Relaxed structures: Cr3CoTe8

Sheets with different numbers of layers were taken from layered Cr3CoTe8, stacked as in the bulk. Each sheet stands free in vacuum, and its atoms and in-plane lattice relaxed.

Cr3CoTe8 (C2/m), spin-polarized, relaxed in rVV10 (our DFT code):
{"group": "C2/m", "cell": {"a": 12.159, "b": 7.7, "c": 9.023, "beta": 132.31}, "sites": [["Co", "2a", 0, 0, 0], ["Cr", "2b", 0, 0.5, 0], ["Cr", "4f", 0.25, 0.25, 0.5], ["Te", "4i", 0.0368, 0, 0.3234], ["Te", "4i", 0.0383, 0.5, 0.333], ["Te", "8j", 0.2035, 0.2424, 0.161]]}

A sheet of Cr3CoTe8 (C2/m), 1 layer, spin-polarized, relaxed in r2SCAN+rVV10 (our DFT code):
12
Lattice="7.2859 -0.0062 0 -3.6376 6.3128 0 0 0 16.1153" pbc="T T F"
Te 1.75 1.008 6.438
Te 5.538 1.005 6.438
Te 0.004 4.206 6.365
Te 3.647 4.287 6.438
Co 0 0 8.058
Cr 3.643 -0.003 8.058
Cr -1.819 3.156 8.058
Cr 1.824 3.153 8.058
Te 0.002 2.02 9.677
Te -1.889 5.302 9.677
Te 1.898 5.298 9.677
Te 3.645 2.1 9.75

A sheet of Cr3CoTe8 (C2/m), 1 layer, spin-polarized, relaxed in rVV10 (our DFT code):
12
Lattice="7.3994 -0.0061 0 -3.6941 6.4113 0 0 0 16.1153" pbc="T T F"
Te 1.791 1.032 6.433
Te 5.61 1.029 6.433
Te 0.004 4.272 6.37
Te 3.703 4.338 6.433
Co 0 0 8.058
Cr 3.7 -0.003 8.058
Cr -1.847 3.206 8.058
Cr 1.853 3.203 8.058
Te 0.002 2.067 9.682
Te 3.702 2.133 9.746
Te -1.905 5.376 9.682
Te 1.915 5.373 9.682

A sheet of Cr3CoTe8 (C2/m), 1 layer, spin-polarized, relaxed in LDA (SIESTA):
12
Lattice="7.1408 -0.0061 0 -3.5651 6.1871 0 0 0 16.1153" pbc="T T F"
Te 1.73 0.997 6.44
Te 5.412 0.994 6.44
Te 0.004 4.123 6.384
Te 3.574 4.184 6.44
Co 0 0 8.058
Cr 3.57 -0.003 8.058
Cr -1.783 3.094 8.058
Cr 1.788 3.091 8.058
Te 0.002 1.997 9.675
Te 3.572 2.058 9.731
Te -1.836 5.187 9.675
Te 1.845 5.184 9.675

A sheet of Cr3CoTe8 (C2/m), 2 layers, spin-polarized, relaxed in r2SCAN+rVV10 (our DFT code):
24
Lattice="7.5153 0.0002 0 -3.7464 6.5149 0 0 0 22.1925" pbc="T T F"
Te -0.021 4.36 6.449
Te 1.759 1.033 6.551
Te 5.709 1.045 6.597
Te 3.75 4.475 6.551
Cr 1.861 3.271 8.047
Cr -1.888 3.299 8.08
Cr -0.032 6.507 8.08
Co 7.514 0.001 8.16
Te -0.006 2.113 9.582
Te 3.737 2.186 9.637
Te -1.95 5.476 9.649
Te 1.934 5.467 9.582
Te 0.09 4.296 12.544
Te 1.892 1.143 12.61
Te 5.664 1.071 12.556
Te 3.721 4.305 12.61
Co 1.887 3.256 14.032
Cr -1.828 3.265 14.113
Cr -3.722 6.501 14.146
Cr 0.027 6.473 14.113
Te 0.127 2.224 15.642
Te 3.692 2.212 15.596
Te 1.905 5.297 15.642
Te -1.84 5.412 15.744

A sheet of Cr3CoTe8 (C2/m), 2 layers, spin-polarized, relaxed in rVV10 (our DFT code):
24
Lattice="7.5708 0.0121 0 -3.7637 6.569 0 0 0 22.1925" pbc="T T F"
Te 1.805 1.068 6.41
Te -0.024 4.406 6.378
Te 3.781 4.484 6.41
Te 5.721 1.082 6.635
Cr 1.895 3.296 7.959
Cr -1.927 3.415 8.043
Cr -0.114 6.549 8.043
Co -3.685 6.523 8.065
Te -0.007 2.134 9.497
Te 1.953 5.523 9.497
Te 3.764 2.214 9.6
Te -1.946 5.517 9.719
Te 0.087 4.341 12.473
Te 5.712 1.088 12.593
Te 1.912 1.156 12.696
Te 3.759 4.347 12.696
Cr -1.745 3.31 14.15
Co 1.826 3.335 14.127
Cr 0.068 6.444 14.15
Cr -3.754 6.563 14.234
Te 3.755 2.22 15.557
Te 0.1 2.222 15.783
Te 1.931 5.386 15.783
Te -1.834 5.453 15.814
